Relaxed structures from a DFT study of interstitial H near the interface of Al2O3 on GaN(0001)

They can include metastable forms and reference structures, such as a clean host or a free molecule. Learned potentials proposed many of the starting structures, and made any amorphous part.

A periodic cell (Al52Ga75H5N75O79, charge +1), relaxed in r2SCAN:
286
Lattice="11.4785 0 0 -0.4415 11.47 0 -0.3313 -0.3754 23.6772" pbc="T T T"
N 7.851 5.488 0.031
N 0.794 10.085 0.032
N 8.738 2.453 0.106
N 2.525 3.998 0.073
N 10.955 4.774 0.104
N 6.956 8.549 0.146
N 6.537 0.168 0.228
N 0.336 1.677 0.186
N 4.747 6.259 0.165
N 1.688 7.053 0.24
N 3.903 9.36 0.185
N 10.041 7.823 0.302
N 9.152 10.887 0.28
Ga 5.156 1.48 0.664
Ga 2.158 2.189 0.691
Ga 7.348 3.728 0.66
Ga 4.31 4.462 0.741
Ga 2.546 10.624 0.733
Ga 8.296 0.73 0.841
Ga 10.476 2.999 0.752
Ga 1.224 5.234 0.782
Ga 9.569 5.975 0.76
Ga 6.551 6.745 0.759
Ga 3.484 7.568 0.808
Ga 0.354 8.352 0.804
Ga 5.664 9.826 0.817
Ga 10.965 11.329 0.79
Ga 8.67 9.088 0.862
N 5.183 1.437 2.66
N 2.11 2.196 2.667
N 10.505 2.96 2.712
N 7.392 3.72 2.669
N 4.306 4.486 2.708
N 1.229 5.259 2.733
N 9.604 5.969 2.725
N 6.529 6.784 2.726
N 2.539 10.617 2.705
N 10.952 11.362 2.741
N 8.286 0.686 2.774
N 3.437 7.559 2.75
N 0.355 8.318 2.754
N 8.719 9.08 2.798
N 5.648 9.852 2.759
Ga 10.046 7.747 3.215
Ga 3.432 0.933 3.334
Ga 5.636 3.209 3.323
Ga 2.55 3.969 3.35
Ga 7.825 5.486 3.338
Ga 4.76 6.266 3.347
Ga 6.504 0.184 3.362
Ga 0.356 1.688 3.351
Ga 8.727 2.481 3.358
Ga 10.954 4.729 3.364
Ga 1.679 7.034 3.381
Ga 6.948 8.564 3.394
Ga 3.868 9.354 3.364
Ga 0.802 10.106 3.389
Ga 9.172 10.883 3.386
H 10.339 8.869 4.928
N 6.519 0.185 5.314
N 3.425 0.938 5.297
N 0.346 1.69 5.314
N 8.746 2.48 5.318
N 5.65 3.23 5.287
N 2.541 3.977 5.312
N 10.951 4.771 5.326
N 7.862 5.54 5.298
N 4.767 6.282 5.304
N 1.691 7.025 5.337
N 10.098 7.937 5.295
N 6.937 8.588 5.343
N 3.857 9.356 5.319
N 0.778 10.091 5.348
N 9.179 10.871 5.348
Ga 5.188 1.453 5.947
Ga 7.407 3.739 5.948
Ga 4.316 4.495 5.925
Ga 11.39 -0.08 6.006
Ga 8.284 0.697 5.961
Ga 2.106 2.198 5.974
Ga 10.513 2.961 5.977
Ga 1.243 5.25 5.994
Ga 9.601 5.963 5.973
Ga 6.521 6.794 5.955
Ga 3.46 7.561 5.954
Ga 5.61 9.883 5.963
Ga 2.549 10.64 5.974
Ga 0.482 8.31 6.068
Ga 8.624 9.147 6.05
N 8.296 0.676 7.911
N 5.178 1.456 7.891
N 2.098 2.201 7.932
N 10.522 2.963 7.933
N 7.422 3.752 7.894
N 4.316 4.514 7.866
N 9.618 6.048 7.89
N 6.544 6.819 7.894
N 3.432 7.576 7.901
N 5.631 9.887 7.906
N 2.533 10.633 7.921
N -0.074 -0.092 7.955
N 1.224 5.264 7.958
N 0.363 8.313 7.974
N 8.755 9.098 7.954
Ga 8.74 2.46 8.543
Ga 5.639 3.239 8.505
Ga 2.578 3.976 8.548
Ga 4.771 6.299 8.496
Ga 6.959 8.618 8.545
Ga 3.863 9.368 8.548
Ga 6.512 0.21 8.56
Ga 3.427 0.937 8.587
Ga 0.353 1.677 8.636
Ga 10.914 4.755 8.582
Ga 7.843 5.538 8.562
Ga 1.697 7.047 8.606
Ga 10.071 7.802 8.603
Ga 0.798 10.101 8.637
Ga 9.195 10.899 8.601
N 5.637 3.26 10.427
N 4.786 6.325 10.414
N 6.49 0.255 10.502
N 3.402 0.929 10.538
N 8.743 2.458 10.475
N 2.604 3.978 10.504
N 10.877 4.753 10.547
N 7.823 5.541 10.515
N 10.072 7.76 10.543
N 6.987 8.67 10.463
N 3.855 9.38 10.483
N 9.218 10.894 10.537
N 0.347 1.642 10.626
N 1.704 7.032 10.573
N 0.803 10.026 10.588
Ga 1.229 5.217 11.012
Ga 10.476 2.935 11.147
Ga 7.396 3.725 11.052
Ga 4.381 4.56 11.074
Ga 6.514 6.87 11.084
Ga 3.498 7.593 11.098
Ga 8.773 9.117 11.106
Ga 5.632 9.932 11.071
Ga 8.278 0.679 11.186
Ga 5.149 1.528 11.171
Ga 2.127 2.216 11.209
Ga 2.542 10.618 11.217
Ga 9.54 6.026 11.285
Ga 0.344 8.243 11.267
Ga -0.509 11.28 11.313
H 8.308 0.625 12.717
O 1.099 5.033 12.836
O 6.592 7.386 12.843
O 4.79 1.946 12.94
O 7.32 3.375 12.871
O 4.781 4.786 12.911
O 3.892 7.514 12.893
O 9.08 8.967 12.928
O 5.34 10.005 12.882
O 1.835 2.458 13.043
O 10.395 3.01 13.077
O 9.041 6.133 13.133
O -0.246 10.717 13.101
O 2.56 10.838 13.094
O 0.228 7.858 13.164
Al 5.606 3.315 13.744
Al 8.149 7.676 13.675
Al 0.509 3.595 13.795
Al 5.303 8.39 13.815
Al 8.726 2.906 13.888
Al 4.037 6.07 13.92
Al 0.842 6.384 13.942
Al 4.168 10.902 13.943
Al 10.574 9.209 14.081
Al 1.137 11.144 14.316
Al 2.846 2.405 14.524
O 8.656 1.333 14.751
O -0.285 5.234 14.827
O 2.434 6.2 14.755
Al 9.346 5.735 14.916
O 6.969 8.627 14.858
O 5.537 0.48 15.01
O 4.12 3.606 14.988
O 4.256 9.428 14.975
O 5.086 6.861 15.067
O 9.648 7.625 15.102
O 3.048 0.747 15.214
O 0.422 0.787 15.186
O 6.655 2.983 15.221
O 8.979 4.02 15.185
O 0.712 9.623 15.232
O 9.444 10.251 15.224
Al 10.148 0.508 15.375
O 1.363 3.15 15.357
Al 7.026 1.179 15.592
O 7.535 5.949 15.652
Al 7.961 9.647 15.949
Al 6.505 7.323 16.131
Al 7.46 4.227 16.286
Al 4.502 0.848 16.498
Al 2.431 6.504 16.501
Al 0.627 1.989 16.639
Al -0.145 5.082 16.632
O 7.253 11.101 16.563
Al 4.338 3.97 16.719
Al 4.077 9.168 16.664
O 10.325 1.465 16.84
O 2.599 8.224 16.847
O 0.747 6.533 16.874
Al 0.976 9.084 16.887
O 9.738 5.828 16.966
Al 9.619 7.612 17.022
O 7.971 8.277 17.088
O 6.147 1.451 17.207
O 3.808 2.374 17.271
O 5.917 4.532 17.36
O 3.22 5.218 17.412
O 5.332 8.062 17.353
O 10.764 8.905 17.435
O 0.014 3.578 17.513
O 3.979 10.763 17.462
O 8.497 3.826 17.774
Al 9.54 2.459 18.033
Al 7.136 0.373 18.081
O 1.511 1.405 18.125
O 1.552 9.854 18.472
Al 9.058 5.364 18.698
O 8.485 1.187 18.766
Al 3.286 2.319 18.957
O 9.694 7.222 19.008
Al 5.068 7.679 19.064
Al 10.268 9.31 19.113
Al 1.53 -0.021 19.203
Al 5.884 4.637 19.187
O 5.902 10.797 19.255
O -0.633 11.027 19.304
Al 0.309 3.468 19.381
O 2.135 3.68 19.357
Al 2.92 5.325 19.37
O 4.641 6.012 19.422
O 3.744 8.815 19.431
O 8.681 10.124 19.368
Al 4.088 10.656 19.36
O 10.555 2.203 19.499
O 10.696 4.957 19.475
O 1.662 6.645 19.453
O 3.39 0.604 19.602
Al 1.939 8.448 19.648
Al 9.86 0.505 19.68
O 4.804 3.268 19.662
O 7.525 5.21 19.703
Al -0.202 6.671 19.823
O 6.495 8.093 19.94
Al 7.108 9.688 19.865
O 0.107 8.511 20.083
O 1.575 -0.282 21.137
O 6.725 2.077 21.344
O 0.534 3.609 21.309
O 3.033 5.141 21.303
O 3.976 10.622 21.328
O 9.324 0.631 21.415
Al 5.232 2.935 21.538
O 5.797 4.765 21.531
O 2.035 8.646 21.472
O 3.405 2.284 21.554
O 8.952 3.854 21.576
Al 7.592 5.126 21.633
O 10.786 6.323 21.568
O 7.234 9.757 21.639
Al 3.162 0.457 21.668
O 8.017 6.915 21.731
O 4.826 7.638 21.745
O 10.021 9.258 21.752
Al 0.471 9.589 21.755
Al 8.342 2.129 21.89
Al 2.232 3.639 21.854
Al 10.604 4.514 21.887
Al 6.626 8.065 21.879
Al 4.472 5.892 21.975
Al 3.661 9.001 22.002
Al 9.624 7.523 22.144
Al 8.76 10.477 22.134
H -0.015 1.278 22.842
H 6.24 -0.236 22.884
H 1.36 6.703 22.896
N 3.09 0.507 23.649
N 5.256 2.859 23.649

A periodic cell (Al52Ga75H5N75O79, charge +1), relaxed in r2SCAN:
286
Lattice="11.4785 0 0 -0.4415 11.47 0 -0.3313 -0.3754 23.6772" pbc="T T T"
N 7.863 5.498 0.037
N 0.802 10.097 0.026
N 8.744 2.461 0.106
N 2.532 4.006 0.073
N 10.96 4.784 0.11
N 6.965 8.556 0.15
N 6.543 0.175 0.228
N 0.342 1.69 0.183
N 4.758 6.265 0.168
N 1.699 7.057 0.236
N 3.91 9.366 0.185
N 10.052 7.834 0.299
N 9.158 10.896 0.277
Ga 5.164 1.487 0.664
Ga 2.165 2.196 0.69
Ga 7.356 3.738 0.664
Ga 4.318 4.468 0.743
Ga 2.554 10.633 0.731
Ga 8.302 0.737 0.841
Ga 10.48 3.009 0.755
Ga 1.23 5.239 0.784
Ga 9.58 5.991 0.776
Ga 6.562 6.751 0.766
Ga 3.493 7.573 0.808
Ga 0.368 8.362 0.788
Ga 5.672 9.832 0.817
Ga 10.971 11.341 0.782
Ga 8.681 9.096 0.863
N 5.19 1.445 2.66
N 2.117 2.204 2.666
N 10.507 2.972 2.714
N 7.402 3.731 2.673
N 4.313 4.493 2.71
N 1.232 5.263 2.734
N 9.624 6.011 2.739
N 6.542 6.791 2.736
N 0.395 8.339 2.737
N 2.548 10.626 2.703
N 10.958 11.377 2.731
N 8.291 0.694 2.773
N 3.447 7.562 2.751
N 8.735 9.096 2.798
N 5.654 9.858 2.76
Ga 10.109 7.813 3.226
Ga 3.438 0.941 3.333
Ga 0.361 1.7 3.347
Ga 5.644 3.216 3.325
Ga 7.846 5.494 3.349
Ga 6.51 0.191 3.361
Ga 8.731 2.487 3.362
Ga 2.556 3.975 3.35
Ga 10.952 4.742 3.373
Ga 4.772 6.272 3.351
Ga 1.69 7.035 3.372
Ga 6.959 8.577 3.393
Ga 3.873 9.359 3.36
Ga 0.805 10.125 3.379
Ga 9.184 10.894 3.384
H 8.984 7.524 4.971
N 6.515 0.181 5.314
N 3.418 0.929 5.296
N 0.356 1.685 5.31
N 8.74 2.48 5.323
N 5.641 3.222 5.289
N 2.545 3.982 5.313
N 10.962 4.718 5.334
N 7.86 5.522 5.316
N 4.759 6.292 5.309
N 1.636 7.035 5.328
N 9.936 7.763 5.284
N 3.856 9.351 5.315
N 0.759 10.091 5.331
N 9.185 10.916 5.34
N 6.98 8.594 5.351
Ga 5.179 1.445 5.947
Ga 4.317 4.496 5.926
Ga 3.43 7.563 5.949
Ga 11.392 -0.073 5.999
Ga 8.272 0.708 5.965
Ga 2.108 2.2 5.974
Ga 10.515 2.933 5.984
Ga 7.394 3.732 5.953
Ga 1.234 5.242 5.994
Ga 9.627 5.883 6.038
Ga 6.524 6.795 5.964
Ga 0.402 8.336 6.003
Ga 5.619 9.873 5.958
Ga 2.542 10.629 5.97
Ga 8.686 9.223 6.053
N -0.082 -0.099 7.949
N 8.286 0.668 7.915
N 5.167 1.446 7.891
N 2.092 2.196 7.932
N 10.515 2.944 7.942
N 7.409 3.737 7.901
N 4.31 4.508 7.867
N 9.605 6.004 7.944
N 6.537 6.813 7.9
N 3.412 7.569 7.893
N 0.32 8.301 7.92
N 5.623 9.878 7.902
N 2.519 10.621 7.915
N 1.211 5.252 7.958
N 8.756 9.1 7.955
Ga 5.627 3.228 8.509
Ga 2.572 3.971 8.548
Ga 4.758 6.296 8.494
Ga 6.957 8.614 8.537
Ga 3.853 9.36 8.541
Ga 6.502 0.201 8.561
Ga 3.416 0.926 8.585
Ga 0.349 1.666 8.639
Ga 8.732 2.45 8.552
Ga 10.911 4.729 8.609
Ga 7.824 5.519 8.579
Ga 1.67 7.044 8.581
Ga 10.05 7.78 8.602
Ga 0.779 10.083 8.619
Ga 9.19 10.899 8.61
N 5.627 3.251 10.431
N 4.774 6.32 10.411
N 6.48 0.249 10.503
N 3.393 0.92 10.535
N 8.736 2.449 10.485
N 2.598 3.972 10.503
N 7.807 5.531 10.53
N 10.061 7.75 10.542
N 6.98 8.665 10.457
N 3.846 9.373 10.475
N 9.21 10.889 10.542
N 0.342 1.631 10.627
N 10.874 4.738 10.568
N 1.689 7.028 10.553
N 0.792 10.012 10.573
Ga 1.225 5.213 11.014
Ga 7.387 3.715 11.059
Ga 4.374 4.555 11.075
Ga 6.501 6.867 11.085
Ga 3.483 7.587 11.091
Ga 8.764 9.11 11.106
Ga 5.622 9.925 11.07
Ga 8.267 0.67 11.193
Ga 5.138 1.519 11.174
Ga 2.121 2.209 11.206
Ga 10.471 2.92 11.158
Ga 2.532 10.608 11.209
Ga 9.53 6.016 11.288
Ga 0.332 8.234 11.263
Ga -0.514 11.269 11.31
H 8.289 0.608 12.723
O 1.109 5.032 12.84
O 6.581 7.39 12.841
O 4.777 1.943 12.946
O 7.316 3.365 12.876
O 4.779 4.784 12.911
O 3.879 7.511 12.887
O 9.074 8.961 12.927
O 5.324 10.007 12.88
O 1.834 2.453 13.039
O 10.396 3.004 13.086
O 9.033 6.131 13.137
O -0.249 10.706 13.096
O 2.55 10.832 13.084
O 0.224 7.85 13.159
Al 5.604 3.311 13.748
Al 8.138 7.673 13.674
Al 0.514 3.592 13.796
Al 5.291 8.395 13.813
Al 8.726 2.905 13.894
Al 4.033 6.07 13.918
Al 0.844 6.382 13.944
Al 4.155 10.912 13.947
Al 10.568 9.2 14.081
Al 1.133 11.133 14.309
Al 2.855 2.396 14.513
O 8.66 1.331 14.751
O -0.282 5.233 14.829
O 2.434 6.2 14.76
Al 9.346 5.738 14.918
O 6.965 8.63 14.857
O 5.546 0.477 15.01
O 4.123 3.602 14.988
O 4.246 9.431 14.974
O 5.082 6.866 15.064
O 9.651 7.627 15.102
O 3.062 0.735 15.202
O 0.428 0.779 15.185
O 6.658 2.982 15.224
O 8.979 4.022 15.188
O 0.712 9.615 15.228
O 9.444 10.249 15.221
Al 10.152 0.506 15.374
O 1.372 3.142 15.354
Al 7.032 1.178 15.594
O 7.533 5.951 15.648
Al 7.96 9.648 15.947
Al 6.502 7.325 16.128
Al 7.462 4.229 16.287
Al 4.51 0.847 16.499
Al 2.431 6.503 16.506
Al 0.633 1.987 16.636
Al -0.147 5.084 16.634
O 7.259 11.102 16.565
Al 4.341 3.969 16.718
Al 4.076 9.17 16.664
O 10.331 1.464 16.838
O 0.748 6.531 16.881
O 2.599 8.224 16.851
Al 0.977 9.086 16.887
O 9.736 5.831 16.963
Al 9.62 7.616 17.023
O 7.971 8.277 17.086
O 6.152 1.451 17.209
O 3.813 2.372 17.27
O 5.919 4.534 17.359
O 3.224 5.218 17.413
O 5.332 8.064 17.352
O 10.766 8.909 17.435
O 0.016 3.577 17.51
O 3.983 10.764 17.463
O 8.502 3.829 17.775
Al 9.549 2.463 18.029
Al 7.144 0.376 18.083
O 1.517 1.406 18.122
O 1.556 9.857 18.47
Al 9.061 5.367 18.698
O 8.493 1.192 18.764
Al 3.292 2.322 18.957
O 9.698 7.226 19.007
Al 5.073 7.683 19.064
Al 10.272 9.315 19.113
Al 1.535 -0.018 19.201
Al 5.89 4.642 19.186
O 5.908 10.801 19.256
O -0.628 11.03 19.305
Al 0.314 3.474 19.381
O 2.139 3.682 19.358
Al 2.927 5.327 19.371
O 4.647 6.016 19.421
O 3.749 8.819 19.432
O 8.685 10.128 19.367
Al 4.095 10.66 19.361
O 10.562 2.207 19.498
O 10.703 4.962 19.466
O 1.669 6.648 19.454
O 3.397 0.609 19.602
Al 1.945 8.451 19.646
Al 9.866 0.51 19.679
O 4.809 3.274 19.663
O 7.53 5.215 19.703
Al -0.196 6.675 19.82
O 6.5 8.096 19.94
Al 7.113 9.691 19.866
O 0.113 8.514 20.081
O 1.582 -0.275 21.135
O 6.73 2.083 21.343
O 0.538 3.618 21.31
O 3.042 5.145 21.305
O 3.982 10.627 21.328
O 9.328 0.637 21.413
Al 5.239 2.941 21.539
O 5.805 4.771 21.535
O 2.04 8.652 21.47
O 3.411 2.29 21.555
O 8.959 3.86 21.578
Al 7.6 5.133 21.636
O 10.79 6.326 21.564
O 7.239 9.761 21.639
Al 3.169 0.463 21.667
O 8.023 6.921 21.731
O 4.832 7.643 21.747
O 10.027 9.264 21.748
Al 0.477 9.597 21.75
Al 8.347 2.136 21.891
Al 2.238 3.645 21.855
Al 10.609 4.521 21.895
Al 6.632 8.07 21.881
Al 4.48 5.897 21.978
Al 3.667 9.006 22.002
Al 9.63 7.529 22.141
Al 8.764 10.483 22.132
H -0.009 1.295 22.839
H 6.246 -0.23 22.884
H 1.375 6.701 22.892
N 3.098 0.515 23.648
N 5.265 2.866 23.65

A periodic cell (Al52Ga75H5N75O79, charge +1), relaxed in r2SCAN:
286
Lattice="11.4785 0 0 -0.4415 11.47 0 -0.3313 -0.3754 23.6772" pbc="T T T"
N 7.87 5.495 0.033
N 0.797 10.111 0.015
N 8.742 2.458 0.103
N 2.541 3.994 0.051
N 10.942 4.783 0.084
N 4.774 6.253 0.131
N 6.966 8.556 0.146
N 6.548 0.181 0.223
N 0.341 1.695 0.186
N 3.921 9.39 0.155
N 1.694 7.069 0.289
N 10.032 7.835 0.272
N 9.158 10.892 0.281
Ga 5.166 1.487 0.666
Ga 2.166 2.189 0.692
Ga 7.359 3.737 0.667
Ga 4.321 4.465 0.731
Ga 1.212 5.187 0.72
Ga 3.563 7.598 0.725
Ga 2.551 10.635 0.726
Ga 8.305 0.737 0.846
Ga 10.471 3.01 0.756
Ga 9.58 6.002 0.787
Ga 6.573 6.748 0.758
Ga 0.302 8.406 0.764
Ga 5.684 9.842 0.811
Ga 10.964 11.352 0.792
Ga 8.681 9.091 0.88
N 5.188 1.444 2.659
N 2.115 2.209 2.668
N 10.51 2.981 2.714
N 7.4 3.732 2.67
N 4.307 4.494 2.701
N 1.231 5.248 2.698
N 9.625 6.018 2.745
N 6.541 6.788 2.722
N 3.504 7.583 2.691
N 0.352 8.346 2.731
N 2.542 10.622 2.697
N 10.961 11.374 2.738
N 8.295 0.695 2.774
Ga 1.724 7.06 2.821
N 8.734 9.091 2.805
N 5.658 9.861 2.751
Ga 3.436 0.941 3.338
Ga 5.645 3.215 3.328
Ga 4.787 6.26 3.35
Ga 6.514 0.192 3.365
Ga 0.356 1.701 3.358
Ga 8.73 2.487 3.368
Ga 2.561 3.973 3.363
Ga 10.938 4.751 3.391
Ga 7.848 5.498 3.357
Ga 10.055 7.799 3.394
Ga 6.961 8.57 3.4
Ga 3.883 9.382 3.363
Ga 0.805 10.125 3.408
Ga 9.182 10.887 3.4
H 1.276 6.914 4.632
N 6.513 0.179 5.313
N 3.421 0.929 5.298
N 0.344 1.694 5.316
N 8.735 2.468 5.323
N 5.637 3.225 5.289
N 2.531 3.982 5.322
N 10.945 4.747 5.345
N 7.85 5.516 5.309
N 4.749 6.287 5.299
N 10.063 7.808 5.344
N 6.959 8.585 5.341
N 3.856 9.35 5.31
N 9.182 10.879 5.346
N 0.777 10.101 5.351
N 1.611 7.024 5.582
Ga 4.311 4.494 5.935
Ga 11.382 -0.076 6.002
Ga 8.283 0.679 5.966
Ga 5.183 1.446 5.95
Ga 2.103 2.187 5.982
Ga 10.497 2.953 5.987
Ga 7.402 3.736 5.955
Ga 9.607 6.021 5.982
Ga 6.53 6.792 5.952
Ga 3.46 7.573 5.962
Ga 8.731 9.093 5.98
Ga 5.631 9.87 5.961
Ga 2.54 10.627 5.984
Ga 1.201 5.169 6.092
Ga 0.279 8.38 6.086
N 8.286 0.663 7.915
N 5.168 1.447 7.894
N 2.092 2.193 7.939
N 10.511 2.948 7.944
N 7.409 3.736 7.901
N 4.304 4.507 7.873
N 9.603 6.018 7.927
N 6.531 6.809 7.892
N 3.413 7.567 7.9
N 8.756 9.086 7.926
N 5.62 9.876 7.903
N 2.524 10.623 7.928
N -0.081 -0.096 7.954
N 1.206 5.236 8.023
N 0.326 8.323 8.002
Ga 8.728 2.444 8.549
Ga 5.631 3.23 8.509
Ga 4.761 6.295 8.499
Ga 6.968 8.613 8.521
Ga 6.504 0.199 8.559
Ga 3.42 0.926 8.593
Ga 0.343 1.668 8.642
Ga 2.577 3.959 8.578
Ga 10.881 4.737 8.616
Ga 7.832 5.523 8.566
Ga 1.667 7.052 8.603
Ga 10.042 7.784 8.621
Ga 3.855 9.359 8.551
Ga 0.784 10.097 8.649
Ga 9.187 10.876 8.588
N 5.628 3.252 10.431
N 4.774 6.319 10.416
N 6.983 8.663 10.449
N 6.48 0.246 10.502
N 3.395 0.922 10.544
N 8.735 2.447 10.484
N 2.601 3.968 10.527
N 7.808 5.531 10.524
N 3.846 9.371 10.486
N 9.212 10.884 10.531
N 0.342 1.635 10.634
N 10.865 4.739 10.578
N 1.691 7.027 10.575
N 10.058 7.749 10.563
N 0.797 10.023 10.6
Ga 1.22 5.211 11.017
Ga 7.388 3.716 11.056
Ga 4.378 4.555 11.081
Ga 6.505 6.867 11.078
Ga 3.485 7.585 11.1
Ga 8.763 9.111 11.108
Ga 5.627 9.92 11.064
Ga 8.271 0.665 11.184
Ga 5.143 1.52 11.174
Ga 2.121 2.206 11.222
Ga 10.467 2.921 11.158
Ga 2.536 10.611 11.222
Ga 9.524 6.016 11.294
Ga 0.332 8.238 11.269
Ga -0.519 11.273 11.315
H 8.3 0.606 12.717
O 1.104 5.032 12.846
O 6.583 7.388 12.839
O 4.787 1.945 12.944
O 7.316 3.37 12.878
O 4.78 4.785 12.916
O 3.88 7.505 12.897
O 9.07 8.97 12.934
O 5.336 9.994 12.878
O 1.826 2.452 13.056
O 10.39 3.003 13.089
O 9.026 6.132 13.143
O -0.254 10.718 13.107
O 2.558 10.843 13.101
O 0.222 7.86 13.172
Al 5.603 3.315 13.745
Al 8.139 7.676 13.673
Al 0.503 3.595 13.798
Al 5.295 8.381 13.811
Al 8.723 2.905 13.893
Al 4.027 6.063 13.926
Al 0.838 6.384 13.944
Al 4.171 10.892 13.937
Al 10.568 9.21 14.081
Al 1.132 11.152 14.315
Al 2.836 2.413 14.537
O 8.648 1.332 14.753
O -0.295 5.24 14.828
O 2.426 6.201 14.768
Al 9.337 5.737 14.917
O 6.963 8.622 14.861
O 5.528 0.474 15.01
O 4.111 3.616 14.992
O 4.25 9.42 14.972
O 5.082 6.855 15.07
O 9.647 7.625 15.109
O 0.413 0.794 15.183
O 3.034 0.758 15.23
O 6.644 2.983 15.229
O 8.976 4.018 15.192
O 0.714 9.635 15.237
O 9.442 10.248 15.23
Al 10.14 0.507 15.373
O 1.35 3.161 15.369
Al 7.017 1.177 15.59
O 7.533 5.946 15.659
Al 7.956 9.644 15.95
Al 6.5 7.319 16.132
Al 7.459 4.225 16.291
Al 4.493 0.847 16.495
Al 2.422 6.499 16.513
Al 0.617 1.984 16.638
Al -0.155 5.068 16.628
O 7.247 11.099 16.561
Al 4.343 3.974 16.721
Al 4.071 9.162 16.66
O 10.318 1.453 16.845
O 0.746 6.501 16.905
O 2.588 8.222 16.858
Al 0.978 9.108 16.891
O 9.735 5.827 16.975
Al 9.62 7.613 17.019
O 7.97 8.276 17.093
O 6.138 1.448 17.207
O 3.808 2.379 17.272
O 5.918 4.537 17.366
O 3.229 5.223 17.425
O 5.325 8.059 17.354
O 10.771 8.901 17.438
O -0.01 3.569 17.521
O 3.974 10.758 17.457
O 8.495 3.824 17.78
Al 9.544 2.46 18.034
Al 7.137 0.375 18.078
O 1.502 1.412 18.126
O 1.559 9.866 18.475
Al 9.059 5.364 18.7
O 8.483 1.189 18.767
Al 3.296 2.325 18.958
O 9.7 7.225 19.017
Al 5.072 7.682 19.066
Al 10.267 9.308 19.113
Al 1.529 -0.011 19.202
Al 5.892 4.638 19.191
O 5.902 10.798 19.249
Al 4.089 10.664 19.349
O -0.631 11.024 19.308
Al 0.309 3.459 19.381
O 2.136 3.679 19.365
Al 2.923 5.327 19.366
O 4.647 6.016 19.443
O 3.748 8.818 19.442
O 8.681 10.127 19.359
O 10.553 2.198 19.505
O 10.693 4.951 19.496
O 1.67 6.649 19.46
O 3.391 0.612 19.592
Al 1.941 8.453 19.644
Al 9.858 0.501 19.677
O 4.809 3.271 19.662
O 7.53 5.218 19.701
Al -0.193 6.672 19.818
O 6.5 8.098 19.938
Al 7.109 9.693 19.861
O 0.115 8.515 20.08
O 1.581 -0.268 21.133
O 6.726 2.06 21.343
O 0.535 3.603 21.311
O 3.036 5.143 21.299
O 3.985 10.641 21.314
O 9.326 0.63 21.414
O 3.417 2.284 21.547
Al 5.243 2.929 21.537
O 5.813 4.755 21.522
O 2.038 8.656 21.47
O 8.948 3.851 21.567
Al 7.601 5.128 21.634
O 10.799 6.332 21.567
O 7.237 9.762 21.635
Al 3.169 0.464 21.663
O 8.016 6.917 21.721
O 4.833 7.645 21.741
O 10.023 9.266 21.738
Al 0.472 9.603 21.738
Al 2.241 3.634 21.829
Al 8.343 2.126 21.888
Al 10.597 4.518 21.858
Al 4.491 5.891 21.936
Al 6.633 8.072 21.879
Al 3.674 9.018 21.969
Al 9.621 7.529 22.118
Al 8.761 10.48 22.137
H -0.012 1.298 22.842
H 6.252 -0.217 22.879
H 1.352 6.724 22.942
N 3.098 0.514 23.645
N 5.267 2.864 23.646
